Relaxed crystal structures

AgCd2GaTe2S2 (Cm), relaxed in r2SCAN+rVV10:
{"group": "Cm", "cell": {"a": 15.522, "b": 4.171, "c": 8.156, "beta": 118.83}, "sites": [["Ag", "2a", 0, 0, 0], ["Cd", "2a", 0.2168, 0, 0.7337], ["Cd", "2a", 0.755, 0, 0.3189], ["Ga", "2a", 0.4979, 0, 0.3595], ["Te", "2a", 0.3039, 0, 0.1492], ["Te", "2a", 0.822, 0, 0.6963], ["S", "2a", 0.0319, 0, 0.5357], ["S", "2a", 0.5681, 0, 0.1744]]}

Cd2AuGaTe2S2 (Cm), relaxed in r2SCAN+rVV10:
{"group": "Cm", "cell": {"a": 15.49, "b": 4.207, "c": 8.229, "beta": 120.57}, "sites": [["Au", "2a", 0, 0, 0], ["Cd", "2a", 0.2188, 0, 0.704], ["Cd", "2a", 0.752, 0, 0.2883], ["Ga", "2a", 0.4926, 0, 0.3354], ["Te", "2a", 0.2955, 0, 0.1164], ["Te", "2a", 0.8243, 0, 0.6703], ["S", "2a", 0.03, 0, 0.5073], ["S", "2a", 0.5602, 0, 0.1462]]}

CuCd2GaSe2S2 (Cm), relaxed in r2SCAN+rVV10:
{"group": "Cm", "cell": {"a": 15.013, "b": 3.978, "c": 6.886, "beta": 116.32}, "sites": [["Cu", "2a", 0, 0, 0], ["Cd", "2a", 0.2217, 0, 0.8626], ["Cd", "2a", 0.7285, 0, 0.4087], ["Ga", "2a", 0.4863, 0, 0.4589], ["Se", "2a", 0.3079, 0, 0.2925], ["Se", "2a", 0.8186, 0, 0.8196], ["S", "2a", 0.0334, 0, 0.686], ["S", "2a", 0.5427, 0, 0.1981]]}

AgCd2GaSe2S2 (Fmm2), relaxed in r2SCAN+rVV10:
{"group": "Fmm2", "cell": {"a": 8.356, "b": 8.394, "c": 11.26}, "sites": [["Ag", "4a", 0, 0, 0], ["Ga", "4a", 0, 0, 0.4865], ["Cd", "8b", 0.25, 0.25, 0.227], ["S", "8d", 0.2734, 0, 0.1015], ["Se", "8c", 0, 0.2629, 0.8682]]}

AgCd2GaTe2S2 (Fmm2), relaxed in r2SCAN+rVV10:
{"group": "Fmm2", "cell": {"a": 8.646, "b": 8.707, "c": 11.661}, "sites": [["Ag", "4a", 0, 0, 0], ["Ga", "4a", 0, 0, 0.4845], ["Cd", "8b", 0.25, 0.25, 0.2074], ["S", "8d", 0.2761, 0, 0.0932], ["Te", "8c", 0, 0.2551, 0.8587]]}
